Relaxed point defects in CdInSbTe (R3m)

Each is one defect in a periodic cell, named by the atoms that it adds and removes. Nearby atoms may have rearranged, and its site needn't be the most stable one. Unless it was free, the lattice is the bulk crystal's, which may come from another functional.

One Te vacancy (Cd12In12Sb12Te11, charge +2), relaxed in r2SCAN+rVV10:
47
Lattice="-9.2091 2.6584 -7.5548 -2.3023 -9.3045 -7.5548 -11.5113 1.3292 7.5548" pbc="T T T"
Sb -11.485 -6.629 -12.19
In -11.564 -3.953 -11.373
Te -4.622 -7.934 -8.555
Te -16.101 -3.943 -8.577
Te -9.181 -0.034 -8.559
Te -11.505 -3.995 -8.535
Te -6.909 -3.988 -8.545
Cd -11.517 -1.347 -7.557
Cd -13.816 -5.302 -7.55
Cd -9.204 -5.316 -7.547
Cd -4.636 -5.299 -7.49
Cd -6.909 -1.363 -7.487
Cd -16.083 -1.314 -7.493
Cd -17.941 -5.593 -7.31
Cd -9.702 2.375 -7.296
Sb -11.502 -1.275 -4.771
Sb -13.762 2.641 -4.772
Sb -13.881 -5.27 -4.74
Sb -9.167 -5.296 -4.741
Sb -4.633 -5.296 -4.724
Sb -6.903 -1.368 -4.722
Sb -16.096 -1.316 -4.728
Sb -18.442 -5.309 -4.643
Sb -20.723 -1.355 -4.648
In -11.525 -6.656 -4.339
In -6.896 -6.692 -3.869
In -13.765 -2.607 -3.869
In -9.247 -2.63 -3.871
In -16.049 1.349 -3.87
In -16.123 -6.686 -3.836
In -4.598 -2.656 -3.807
In -18.368 -2.63 -3.824
In -11.49 1.342 -3.765
In -6.907 1.264 -3.821
Te -13.86 -2.669 -1.027
Te -9.164 -2.68 -1.024
Te -4.592 -2.654 -0.982
Te -16.152 1.3 -1.028
Te -6.913 1.336 -0.983
Te -11.524 1.322 -0.939
Cd -13.85 -0.015 0.002
Cd -9.2 -0.02 -0.006
Cd -4.626 0.002 -0.003
Cd -11.518 -3.443 0.239
Sb -9.203 -0.083 2.807
Sb -13.835 -0.013 2.789
In -11.547 -1.318 3.716

One Te vacancy (Cd12In12Sb12Te11, charge -2), relaxed in r2SCAN+rVV10:
47
Lattice="-9.2091 2.6584 -7.5548 -2.3023 -9.3045 -7.5548 -11.5113 1.3292 7.5548" pbc="T T T"
Sb -11.471 -6.577 -12.424
In -11.454 -3.973 -11.335
Te -4.644 -7.937 -8.645
Te -7.051 -4 -8.567
Te -16.013 -4.077 -8.475
Te -11.503 -3.876 -8.466
Te -9.155 0.406 -8.503
Cd -18.676 -5.225 -7.983
Cd -4.685 -5.277 -7.601
Cd -7.033 -1.288 -7.59
Cd -11.401 -1.131 -7.515
Cd -9.319 -5.4 -7.394
Cd -13.683 -5.354 -7.274
Sb -18.448 -5.292 -5.037
Sb -4.569 -5.33 -4.774
Sb -16.114 -1.397 -4.766
Sb -20.756 -1.274 -4.846
Sb -6.952 -1.348 -4.758
Sb -11.515 -1.342 -4.717
Sb -13.826 2.666 -4.72
Sb -9.333 -5.432 -4.554
Sb -13.429 -5.579 -4.451
In -16.058 -6.535 -3.992
In -13.82 -2.819 -3.899
In -18.49 -2.683 -3.921
In -4.599 -2.646 -3.887
In -16.171 1.281 -3.886
In -11.462 1.355 -3.903
In -6.878 1.357 -3.92
In -6.875 -6.604 -3.807
In -9.217 -2.72 -3.765
In -11.075 -6.938 -2.679
Te -4.635 -2.662 -1.004
Te -13.857 -2.638 -1.029
Te -16.124 1.255 -1.011
Te -6.95 1.279 -1.026
Te -11.472 1.376 -1.009
Te -9.455 -2.868 -0.903
Cd -13.397 -7.152 -0.132
Cd -11.993 -4.684 -0.107
Cd -7.002 -4.03 -0.017
Cd -13.78 -0.005 0.018
Cd -4.6 0.019 0.029
Cd -9.271 -0.135 0.053
Sb -13.791 0.027 2.814
Sb -9.192 0.185 2.882
In -11.438 -1.283 3.74

One Te vacancy (Cd12In12Sb12Te11, charge -3, atomic moments summing to 0.5 μB), relaxed in r2SCAN+rVV10:
47
Lattice="-9.2091 2.6584 -7.5548 -2.3023 -9.3045 -7.5548 -11.5113 1.3292 7.5548" pbc="T T T"
Sb -11.493 -6.619 -12.331
In -11.423 -3.962 -11.366
Te -4.518 -8.012 -8.582
Te -6.992 -4.01 -8.613
Te -16.151 -4.103 -8.486
Te -11.514 -3.901 -8.496
Te -9.156 0.328 -8.513
Cd -18.972 -5.255 -7.94
Cd -4.656 -5.335 -7.602
Cd -7.002 -1.309 -7.598
Cd -9.269 -5.375 -7.464
Cd -11.391 -1.176 -7.52
Cd -13.791 -5.317 -7.342
Sb -18.431 -5.321 -5.005
Sb -20.738 -1.278 -4.941
Sb -4.566 -5.338 -4.77
Sb -16.117 -1.351 -4.781
Sb -6.935 -1.327 -4.762
Sb -11.513 -1.344 -4.714
Sb -13.836 2.662 -4.712
Sb -9.307 -5.402 -4.637
Sb -13.475 -5.538 -4.526
In -18.481 -2.68 -3.968
In -16.056 -6.538 -3.935
In -13.838 -2.793 -3.906
In -4.595 -2.65 -3.889
In -16.224 1.334 -3.891
In -6.863 1.366 -3.868
In -6.891 -6.599 -3.809
In -9.194 -2.716 -3.791
In -11.5 1.338 -3.836
In -11.141 -6.63 -2.618
Te -4.622 -2.674 -1.004
Te -13.855 -2.644 -1.033
Te -16.122 1.261 -1.017
Te -11.488 1.34 -0.958
Te -6.922 1.254 -0.99
Te -9.416 -2.827 -0.924
Cd -11.948 -4.718 -0.28
Cd -13.204 -7.275 0.007
Cd -6.991 -4.053 -0.035
Cd -13.825 -0.023 0.036
Cd -4.539 0.013 0.034
Cd -9.253 -0.133 0.137
Sb -13.786 0.025 2.83
Sb -9.217 0.304 2.946
In -11.413 -1.301 3.711

One In vacancy (Cd12In11Sb12Te12, charge -3), relaxed in r2SCAN+rVV10:
47
Lattice="-9.2091 2.6584 -7.5548 -2.3023 -9.3045 -7.5548 -11.5113 1.3292 7.5548" pbc="T T T"
Sb -11.496 -6.641 -12.279
In -11.486 -3.965 -11.359
Te -4.575 -8.006 -8.579
Te -9.217 0.033 -8.58
Te -16.092 -4.021 -8.54
Te -11.506 -4.022 -8.511
Te -6.917 -3.996 -8.534
Cd -22.883 -5.243 -7.532
Cd -18.53 -5.237 -7.533
Cd -16.173 -1.367 -7.502
Cd -11.497 -1.342 -7.515
Cd -13.849 -5.35 -7.327
Cd -9.18 -5.306 -7.302
Sb -4.619 -5.35 -4.743
Sb -18.354 -5.342 -4.73
Sb -11.513 -1.379 -4.718
Sb -20.707 -1.274 -4.735
Sb -16.079 -1.312 -4.702
Sb -6.943 -1.328 -4.74
Sb -13.854 2.675 -4.719
Sb -13.376 -5.654 -4.592
Sb -9.542 -5.516 -4.553
In -13.818 -2.902 -3.965
In -16.322 1.441 -3.96
In -15.934 -6.598 -3.939
In -7.029 -6.561 -3.896
In -9.193 -2.816 -3.895
In -18.406 -2.657 -3.866
In -4.615 -2.666 -3.871
In -11.538 1.309 -3.862
In -6.87 1.337 -3.804
Te -11.495 -6.642 -1.19
Te -13.787 -2.688 -1.042
Te -4.62 -2.67 -0.995
Te -9.225 -2.633 -0.986
Te -11.515 1.319 -1.006
Te -6.932 1.343 -0.957
Te -16.127 1.368 -1.039
Cd -11.504 -4.128 0.017
Cd -16.089 -4.008 0.002
Cd -18.417 0.031 0.006
Cd -13.849 -0.02 -0.008
Cd -4.606 0.016 0.038
Cd -9.251 -0.027 0.225
Sb -13.82 -0.011 2.799
Sb -9.276 0.537 2.96
In -11.371 -1.211 3.614

One In vacancy (Cd12In11Sb12Te12, charge -2, atomic moments summing to 0.5 μB), relaxed in r2SCAN+rVV10:
47
Lattice="-9.2091 2.6584 -7.5548 -2.3023 -9.3045 -7.5548 -11.5113 1.3292 7.5548" pbc="T T T"
Sb -11.48 -6.632 -12.307
In -11.516 -3.962 -11.377
Te -4.551 -8.002 -8.582
Te -9.199 0.054 -8.579
Te -16.08 -4.029 -8.508
Te -11.53 -4.001 -8.526
Te -6.936 -4.01 -8.522
Cd -18.522 -5.252 -7.525
Cd -16.167 -1.367 -7.492
Cd -11.481 -1.327 -7.525
Cd -9.237 -5.336 -7.421
Cd -13.83 -5.365 -7.317
Sb -18.348 -5.362 -4.725
Sb -4.66 -5.34 -4.745
Sb -11.546 -1.364 -4.727
Sb -6.953 -1.376 -4.743
Sb -16.104 -1.328 -4.69
Sb -20.72 -1.249 -4.72
Sb -13.856 2.639 -4.728
Sb -13.332 -5.648 -4.584
Sb -9.484 -5.482 -4.622
In -15.923 -6.601 -3.929
In -13.841 -2.903 -3.95
In -18.441 -2.676 -3.864
In -11.52 1.32 -3.861
In -16.334 1.421 -3.949
In -7.031 -6.642 -3.831
In -9.265 -2.777 -3.827
In -4.615 -2.669 -3.845
In -6.883 1.305 -3.824
Te -11.439 -6.608 -1.209
Te -13.79 -2.69 -1.033
Te -4.613 -2.667 -0.981
Te -11.511 1.324 -1.011
Te -6.926 1.314 -0.973
Te -16.13 1.36 -1.033
Te -9.223 -2.618 -0.95
Cd -13.642 -7.881 -0.01
Cd -11.506 -4.115 0.034
Cd -16.095 -4.01 -0.005
Cd -18.422 0.02 -0.003
Cd -13.844 -0.02 -0.025
Cd -4.587 0.022 0.029
Cd -9.254 0.002 0.237
Sb -13.809 -0.003 2.784
Sb -9.245 0.577 2.971
In -11.37 -1.187 3.629

One interstitial Te atom (Cd12In12Sb12Te13, charge -2), relaxed in r2SCAN+rVV10:
49
Lattice="-9.2091 2.6584 -7.5548 -2.3023 -9.3045 -7.5548 -11.5113 1.3292 7.5548" pbc="T T T"
Sb -11.568 -6.646 -12.374
In -11.6 -3.98 -11.482
Te -4.596 -7.766 -8.591
Te -11.713 -3.921 -8.618
Te -9.073 -0.061 -8.582
Te -7.121 -4.096 -8.55
Te -16.474 -4.456 -8.312
Cd -9.517 -5.381 -7.566
Cd -13.931 -5.342 -7.509
Cd -18.785 -5.694 -7.387
Cd -11.468 -1.334 -7.407
Cd -16.709 -1.772 -7.253
Sb -4.537 -5.252 -5.041
Sb -6.804 -1.278 -4.867
Sb -9.249 -5.36 -4.786
Sb -18.494 -5.339 -4.656
Sb -13.823 -5.307 -4.734
Sb -11.18 -1.473 -4.654
Sb -20.751 -1.351 -4.702
Sb -16.058 -1.324 -4.643
Sb -13.774 2.901 -4.628
In -13.628 -2.616 -3.974
In -11.573 1.246 -4.038
In -16.131 -6.638 -3.852
In -4.46 -2.608 -3.933
In -16.033 1.413 -3.927
In -11.534 -6.643 -3.823
In -18.412 -2.648 -3.82
In -7.003 1.315 -3.844
In -6.822 -6.309 -3.606
In -8.728 -2.875 -3.529
Te -6.241 -3.916 -2.085
Te -3.5 -1.933 -1.211
Te -11.403 1.4 -1.157
Te -13.833 -2.514 -1.135
Te -16.107 1.128 -1.085
Te -11.608 -6.711 -0.979
Te -6.997 1.257 -0.995
Te -9.584 -2.714 -0.779
Cd -16.117 -3.804 -0.222
Cd -18.398 -0.116 -0.062
Cd -0.148 -0.055 -0.066
Cd -13.643 0.123 -0.099
Cd -11.87 -4.094 0.095
Cd -9.299 -0.04 0.06
Cd -4.622 0.178 0.161
Sb -13.689 0.072 2.654
Sb -9.202 0.002 2.833
In -11.502 -1.329 3.705

One interstitial Te atom (Cd12In12Sb12Te13, charge -1, atomic moments summing to 0.6 μB), relaxed in r2SCAN+rVV10:
49
Lattice="-9.2091 2.6584 -7.5548 -2.3023 -9.3045 -7.5548 -11.5113 1.3292 7.5548" pbc="T T T"
Sb -11.529 -6.672 -12.307
In -11.563 -3.984 -11.446
Te -4.603 -7.932 -8.636
Te -7.007 -4.075 -8.552
Te -11.553 -3.898 -8.57
Te -9.042 0.019 -8.586
Te -16.473 -4.373 -8.263
Cd -13.869 -5.245 -7.551
Cd -11.422 -1.19 -7.557
Cd -9.362 -5.318 -7.498
Cd -6.919 -1.459 -7.515
Cd -18.804 -5.635 -7.378
Cd -16.597 -1.625 -7.387
Sb -4.563 -5.512 -5.193
Sb -13.844 -5.388 -4.765
Sb -11.534 -1.303 -4.796
Sb -9.193 -5.338 -4.705
Sb -20.745 -1.349 -4.742
Sb -16.153 -1.297 -4.698
Sb -6.959 -1.347 -4.747
Sb -18.49 -5.364 -4.647
Sb -13.867 2.909 -4.484
In -4.663 -2.868 -4.205
In -13.819 -2.696 -4
In -16.158 -6.764 -3.913
In -9.265 -2.671 -3.853
In -11.59 1.367 -3.918
In -11.511 -6.634 -3.825
In -18.445 -2.665 -3.83
In -6.96 1.284 -3.761
In -16.125 1.388 -3.835
In -6.788 -6.318 -3.539
Te -5.414 -4.247 -1.783
Te -13.737 -2.544 -1.164
Te -3.766 -1.831 -1.209
Te -11.424 1.415 -1.067
Te -11.582 -6.648 -0.982
Te -9.371 -2.646 -0.998
Te -16.145 1.148 -0.998
Te -6.982 1.324 -0.924
Cd -16.014 -3.919 -0.377
Cd -13.679 0.088 -0.07
Cd -11.634 -3.998 0.037
Cd -0.073 0.008 0.009
Cd -9.262 -0.023 0.063
Cd -4.676 0.267 0.341
Sb -13.837 -0.091 2.678
Sb -9.252 0.006 2.833
In -11.542 -1.344 3.698

One interstitial Sb atom (Cd12In12Sb13Te12, charge +1), relaxed in r2SCAN+rVV10:
49
Lattice="-9.2091 2.6584 -7.5548 -2.3023 -9.3045 -7.5548 -11.5113 1.3292 7.5548" pbc="T T T"
Sb -11.343 -6.569 -12.041
In -11.433 -3.838 -11.326
Te -9.502 -0.652 -8.75
Te -4.922 -7.915 -8.604
Te -11.496 -4.217 -8.511
Te -15.853 -3.949 -8.511
Te -6.826 -3.907 -8.448
Cd -18.076 -5.282 -7.497
Cd -4.559 -5.322 -7.471
Cd -11.845 -1.647 -7.453
Cd -16.143 -1.316 -7.493
Cd -6.995 -1.163 -7.485
Cd -13.755 -5.536 -7.448
Cd -9.087 -5.252 -7.424
Sb -20.61 -1.377 -4.772
Sb -18.376 -5.258 -4.714
Sb -13.773 -5.33 -4.671
Sb -4.562 -5.301 -4.706
Sb -11.474 -1.37 -4.725
Sb -16.078 -1.304 -4.713
Sb -6.89 -1.247 -4.685
Sb -13.77 2.677 -4.658
Sb -9.156 -5.297 -4.638
In -16.112 -6.626 -3.879
In -4.586 -2.625 -3.863
In -11.451 1.311 -3.926
In -11.475 -6.642 -3.781
In -6.84 -6.627 -3.782
In -13.79 -2.648 -3.828
In -9.148 -2.629 -3.794
In -16.069 1.337 -3.792
In -18.323 -2.638 -3.73
In -6.755 1.345 -3.584
Te -11.537 1.221 -1.058
Te -13.827 -2.674 -0.99
Te -4.646 -2.672 -1.001
Te -9.153 -2.565 -0.96
Te -16.124 1.386 -0.958
Te -11.101 -6.407 -0.941
Te -6.929 1.363 -0.779
Cd -0.827 -0.601 -0.684
Cd -11.482 -3.784 0.049
Cd -13.868 -0.023 0.012
Cd -9.265 0.047 0.131
Cd -4.74 -0.102 0.15
Sb -19.188 3.497 0.615
Sb -13.793 0.017 2.793
Sb -9.188 0.007 2.915
In -11.507 -1.382 3.605

One interstitial Sb atom (Cd12In12Sb13Te12, charge -1), loosely relaxed in r2SCAN+rVV10:
49
Lattice="-9.2091 2.6584 -7.5548 -2.3023 -9.3045 -7.5548 -11.5113 1.3292 7.5548" pbc="T T T"
Sb -11.441 -6.566 -12.344
In -11.477 -3.926 -11.369
Te -4.523 -7.841 -8.56
Te -14.374 -1.609 -8.558
Te -8.818 0.037 -8.554
Te -6.887 -4.079 -8.451
Te -11.336 -3.959 -8.524
Te -16.418 -4.267 -8.414
Cd -13.812 -5.06 -7.561
Cd -11.173 -1.265 -7.557
Cd -18.727 -5.529 -7.411
Cd -9.182 -5.384 -7.45
Cd -6.728 -1.465 -7.429
Cd -16.721 -1.503 -7.244
Sb -13.764 -5.238 -4.773
Sb -11.429 -1.256 -4.783
Sb -18.401 -5.301 -4.661
Sb -9.138 -5.279 -4.674
Sb -4.539 -5.198 -4.717
Sb -20.685 -1.275 -4.699
Sb -6.814 -1.332 -4.655
Sb -13.773 2.813 -4.659
Sb -16.173 -1.268 -4.572
In -16.035 -6.614 -3.859
In -13.76 -2.571 -3.94
In -11.447 1.417 -3.934
In -11.47 -6.559 -3.834
In -9.163 -2.611 -3.815
In -4.373 -2.491 -3.849
In -6.898 1.344 -3.819
In -16.059 1.431 -3.807
In -18.437 -2.649 -3.716
In -6.821 -6.503 -3.648
Sb -3.595 -1.996 -1.225
Te -13.785 -2.515 -1.07
Te -11.322 1.564 -1.098
Te -11.531 -6.559 -0.989
Te -9.386 -2.561 -0.975
Te -16.031 1.235 -0.969
Te -6.915 1.319 -0.976
Cd -13.536 0.167 -0.149
Cd -13.803 -7.949 -0.025
Cd -15.974 -3.908 0.064
Cd -11.633 -3.926 0.076
Cd -9.224 0.068 0.068
Cd -4.623 0.139 0.138
Sb -13.617 0.103 2.606
Sb -9.15 0.081 2.838
In -11.432 -1.261 3.732

One interstitial Sb atom (Cd12In12Sb13Te12, charge -3), loosely relaxed in r2SCAN+rVV10:
49
Lattice="-9.2091 2.6584 -7.5548 -2.3023 -9.3045 -7.5548 -11.5113 1.3292 7.5548" pbc="T T T"
Cd -11.719 -6.56 -14.793
Sb -11.333 -6.706 -12.045
In -10.417 -4.253 -10.812
Te -7.529 -3.919 -9.306
Te -16.107 -3.903 -8.608
Te -9.353 0.14 -8.562
Te -4.69 -7.874 -8.502
Te -11.395 -4.07 -8.093
Cd -18.469 -5.235 -7.599
Cd -13.904 -5.237 -7.506
Cd -11.603 -1.272 -7.484
Cd -4.186 -5.427 -7.029
Cd -9.522 -5.698 -6.693
Sb -6.825 -4.843 -6.37
Sb -6.848 -2.164 -5.156
Sb -15.872 -0.994 -4.922
Sb -18.689 -5.184 -4.834
Sb -14.112 -5.149 -4.725
Sb -11.369 -1.209 -4.692
Sb -13.783 2.881 -4.65
In -18.151 -2.413 -4.373
Sb -3.646 -5.658 -4.252
In -6.398 -6.339 -3.966
In -6.822 0.706 -3.954
Sb -9.43 -5.766 -3.932
In -9.291 -2.967 -3.915
In -4.361 -2.935 -3.94
In -13.732 -2.485 -3.925
In -16.417 -6.428 -3.812
In -11.491 1.496 -3.783
In -16.138 1.607 -3.837
In -12.004 -6.591 -3.69
Te -9.209 -2.551 -1.058
Te -13.945 -2.503 -1.074
Te -4.578 -2.496 -1.078
Te -16.251 1.359 -1.01
Te -6.973 1.428 -0.994
Te -11.573 1.392 -0.927
Te -11.755 -6.647 -0.834
Cd -18.623 -0.159 -0.374
Cd -11.616 -3.859 -0.257
Cd -6.862 -3.88 -0.136
Cd -9.205 0.074 0.045
Cd -13.907 0.113 0.071
Cd -4.725 0.135 0.122
Sb -11.375 -3.856 2.499
Sb -9.342 0.089 2.837
Sb -13.855 0.199 2.845
In -11.604 -1.306 3.667

One interstitial Sb atom (Cd12In12Sb13Te12, charge +2, atomic moments summing to 0.5 μB), relaxed in r2SCAN+rVV10:
49
Lattice="-9.2091 2.6584 -7.5548 -2.3023 -9.3045 -7.5548 -11.5113 1.3292 7.5548" pbc="T T T"
Cd -11.49 -6.641 -15.07
Sb -11.437 -6.621 -12.289
In -11.471 -3.976 -11.303
Te -16.141 -4.066 -8.603
Te -6.903 -4.016 -8.625
Te -4.586 -7.989 -8.503
Te -11.517 -4.006 -8.482
Te -9.203 0.014 -8.5
Cd -9.17 -5.293 -7.594
Cd -4.654 -5.328 -7.562
Cd -6.934 -1.403 -7.615
Cd -11.548 -1.318 -7.642
Cd -18.428 -5.366 -7.536
Cd -13.85 -5.311 -7.506
Sb -11.746 -1.199 -4.855
Sb -13.819 2.346 -4.853
Sb -18.401 -5.412 -4.753
Sb -9.18 -5.328 -4.781
Sb -4.587 -5.34 -4.756
Sb -16.21 -1.402 -4.826
Sb -6.857 -1.346 -4.797
Sb -13.761 -5.249 -4.726
Sb -20.745 -1.274 -4.703
In -4.22 -2.496 -4.05
In -6.873 -7.038 -3.942
In -18.497 -2.741 -3.917
In -16.04 -6.535 -3.771
In -13.917 -2.631 -3.798
In -9.571 -2.476 -3.828
In -16.141 1.198 -3.791
In -11.398 1.388 -3.819
In -11.519 -6.618 -3.712
In -6.882 1.315 -3.733
Sb -6.983 -3.938 -3.455
Te -4.605 -2.669 -1.152
Te -13.87 -2.633 -0.972
Te -16.123 1.288 -0.964
Te -11.486 1.369 -1.013
Te -11.493 -6.61 -0.908
Te -9.358 -2.582 -0.946
Te -6.911 1.32 -0.919
Cd -6.984 -3.989 -0.072
Cd -4.598 -0.062 -0.08
Cd -13.774 0.026 -0.033
Cd -11.615 -3.958 0.084
Cd -9.25 0.046 0.091
Sb -13.47 0.176 2.733
Sb -9.091 0.05 2.861
In -11.334 -1.31 3.788

Cd in place of one Te atom (Cd13In12Sb12Te11, charge -4), relaxed in r2SCAN+rVV10:
48
Lattice="-9.2091 2.6584 -7.5548 -2.3023 -9.3045 -7.5548 -11.5113 1.3292 7.5548" pbc="T T T"
Sb -11.579 -6.687 -12.536
In -11.404 -4.007 -11.55
Te -11.487 -4.074 -8.651
Te -15.943 -3.999 -8.601
Te -6.971 -4.027 -8.643
Te -4.692 -8.012 -8.531
Te -9.282 -0.071 -8.536
Cd -18.532 -5.167 -8.073
Cd -11.571 -1.439 -7.536
Cd -13.76 -5.37 -7.345
Cd -9.219 -5.321 -7.342
Cd -20.68 -3.968 -6.67
Sb -18.278 -5.359 -4.993
Sb -4.591 -5.338 -4.797
Sb -16.096 -1.321 -4.769
Sb -6.917 -1.307 -4.797
Sb -11.538 -1.383 -4.735
Sb -13.875 2.666 -4.739
Sb -13.416 -5.589 -4.559
Sb -9.538 -5.507 -4.543
In -18.452 -2.683 -4.011
In -16.292 1.398 -3.95
In -6.865 1.432 -3.997
In -15.983 -6.563 -3.861
In -6.99 -6.557 -3.934
In -13.842 -2.849 -3.943
In -9.174 -2.774 -3.936
In -4.594 -2.652 -3.923
In -11.534 1.319 -3.849
In -11.498 -6.64 -2.046
Te -13.842 -2.656 -1.059
Te -16.126 1.302 -1.065
Te -6.969 1.396 -1.099
Te -4.614 -2.664 -1.038
Te -9.136 -2.511 -1.049
Te -11.561 1.297 -0.976
Cd -13.616 -7.874 -0.499
Cd -11.443 -4.166 -0.518
Cd -16.145 -3.989 -0.043
Cd -6.954 -4.015 -0.011
Cd -18.427 -0.028 -0.044
Cd -13.882 -0.038 0.024
Cd -4.728 0.007 0.014
Cd -9.227 0.065 0.201
Sb -11.476 -3.856 2.562
Sb -13.789 0.009 2.815
Sb -9.242 0.471 2.986
In -11.368 -1.265 3.691

Cd in place of one Te atom (Cd13In12Sb12Te11, charge -3, atomic moments summing to 0.6 μB), relaxed in r2SCAN+rVV10:
48
Lattice="-9.2091 2.6584 -7.5548 -2.3023 -9.3045 -7.5548 -11.5113 1.3292 7.5548" pbc="T T T"
Sb -11.526 -6.657 -12.552
In -11.447 -4.006 -11.501
Te -4.707 -7.998 -8.593
Te -11.476 -4.076 -8.61
Te -15.927 -4.015 -8.558
Te -6.971 -4.028 -8.597
Te -9.281 -0.088 -8.598
Cd -18.52 -5.177 -8.114
Cd -11.561 -1.424 -7.544
Cd -13.728 -5.389 -7.33
Cd -9.219 -5.323 -7.3
Cd -20.687 -3.971 -6.738
Sb -18.365 -5.338 -4.991
Sb -20.711 -1.275 -4.989
Sb -4.603 -5.34 -4.795
Sb -16.119 -1.332 -4.768
Sb -6.928 -1.317 -4.797
Sb -11.533 -1.384 -4.742
Sb -13.866 2.666 -4.746
Sb -13.425 -5.575 -4.52
Sb -9.505 -5.497 -4.484
In -18.46 -2.684 -3.951
In -15.999 -6.57 -3.93
In -6.969 -6.577 -3.89
In -13.852 -2.823 -3.93
In -9.179 -2.758 -3.896
In -4.605 -2.656 -3.916
In -11.52 1.321 -3.913
In -16.274 1.38 -3.939
In -6.888 1.392 -3.944
In -11.494 -6.642 -2.08
Te -13.837 -2.639 -1.051
Te -16.113 1.298 -1.058
Te -6.97 1.403 -1.056
Te -4.614 -2.663 -1.038
Te -9.139 -2.496 -1.009
Te -11.523 1.324 -1.018
Cd -13.643 -7.887 -0.556
Cd -11.446 -4.154 -0.553
Cd -16.129 -3.998 -0.047
Cd -6.949 -4.015 -0.011
Cd -18.432 -0.008 -0.049
Cd -13.841 -0.012 -0.002
Cd -4.712 0.009 0.006
Cd -9.234 0.096 0.213
Sb -13.8 0.007 2.788
Sb -9.237 0.46 3.019
In -11.383 -1.271 3.621

Cd in place of one Sb atom (Cd13In12Sb11Te12, charge -2, atomic moments summing to 0.5 μB), loosely relaxed in r2SCAN+rVV10:
48
Lattice="-9.2091 2.6584 -7.5548 -2.3023 -9.3045 -7.5548 -11.5113 1.3292 7.5548" pbc="T T T"
Cd -11.767 -6.797 -12.533
In -11.312 -4.401 -11.327
Te -4.668 -7.936 -8.574
Te -9.21 -0.083 -8.574
Te -16.084 -3.985 -8.489
Te -6.855 -3.963 -8.48
Te -11.455 -3.98 -8.447
Cd -18.413 -5.298 -7.457
Cd -13.763 -5.322 -7.488
Cd -16.081 -1.312 -7.481
Cd -11.539 -1.32 -7.454
Cd -9.169 -5.295 -7.406
Cd -4.608 -5.334 -7.353
Cd -6.923 -1.328 -7.36
Sb -13.802 -5.392 -4.694
Sb -18.433 -5.287 -4.678
Sb -20.71 -1.356 -4.675
Sb -11.561 -1.417 -4.664
Sb -16.059 -1.289 -4.683
Sb -13.91 2.664 -4.664
Sb -4.363 -5.427 -4.583
Sb -9.076 -5.239 -4.624
Sb -6.887 -1.064 -4.59
In -16.159 -6.678 -3.868
In -4.756 -2.742 -3.909
In -11.6 1.276 -3.898
In -11.41 -6.58 -3.806
In -6.761 -6.63 -3.813
In -13.835 -2.747 -3.777
In -18.355 -2.617 -3.821
In -9.126 -2.539 -3.814
In -16.209 1.37 -3.785
In -7.157 1.71 -3.781
Te -11.521 -6.655 -0.96
Te -4.591 -2.647 -0.995
Te -11.499 1.335 -0.994
Te -13.811 -2.676 -0.927
Te -9.192 -2.637 -0.935
Te -16.13 1.335 -0.934
Te -6.871 1.375 -0.898
Cd -11.491 -4.001 0.101
Cd -13.791 0.014 0.059
Cd -9.186 0.042 0.065
Cd -4.608 -0.02 0.101
Sb -13.903 -0.045 2.849
Sb -9.277 0.058 2.858
In -11.567 -1.347 3.685
Cd -11.602 1.27 7.428

In in place of one Sb atom (Cd12In13Sb11Te12, charge -1, atomic moments summing to 0.5 μB), loosely relaxed in r2SCAN+rVV10:
48
Lattice="-9.2091 2.6584 -7.5548 -2.3023 -9.3045 -7.5548 -11.5113 1.3292 7.5548" pbc="T T T"
In -11.565 -6.675 -12.356
In -11.434 -4.131 -11.384
Te -4.635 -7.953 -8.578
Te -9.206 -0.044 -8.578
Te -16.107 -3.988 -8.542
Te -11.489 -3.964 -8.511
Te -6.898 -3.986 -8.543
Cd -18.429 -5.307 -7.518
Cd -13.792 -5.315 -7.535
Cd -9.212 -5.319 -7.499
Cd -4.619 -5.319 -7.468
Cd -16.104 -1.322 -7.536
Cd -11.521 -1.32 -7.495
Cd -6.915 -1.344 -7.471
Sb -18.398 -5.326 -4.733
Sb -13.788 -5.349 -4.74
Sb -9.145 -5.279 -4.706
Sb -4.507 -5.341 -4.687
Sb -11.542 -1.368 -4.71
Sb -20.716 -1.314 -4.728
Sb -16.104 -1.323 -4.739
Sb -6.883 -1.231 -4.69
Sb -13.865 2.656 -4.713
In -16.105 -6.659 -3.877
In -6.837 -6.636 -3.853
In -18.408 -2.657 -3.862
In -4.654 -2.683 -3.88
In -9.169 -2.603 -3.851
In -11.537 1.318 -3.931
In -11.451 -6.612 -3.832
In -13.832 -2.698 -3.832
In -16.158 1.331 -3.834
In -6.991 1.471 -3.834
Te -11.547 -6.666 -0.974
Te -13.817 -2.661 -0.983
Te -9.207 -2.652 -0.986
Te -4.591 -2.651 -1.007
Te -16.121 1.329 -0.984
Te -11.489 1.345 -1.035
Te -6.879 1.337 -0.96
Cd -11.512 -4.001 0.042
Cd -0.094 -0.059 -0.02
Cd -13.793 0.013 0.012
Cd -9.2 0.02 0.018
Cd -4.601 -0.01 0.057
Sb -13.836 -0.016 2.808
Sb -9.222 0.038 2.813
In -11.512 -1.319 3.678
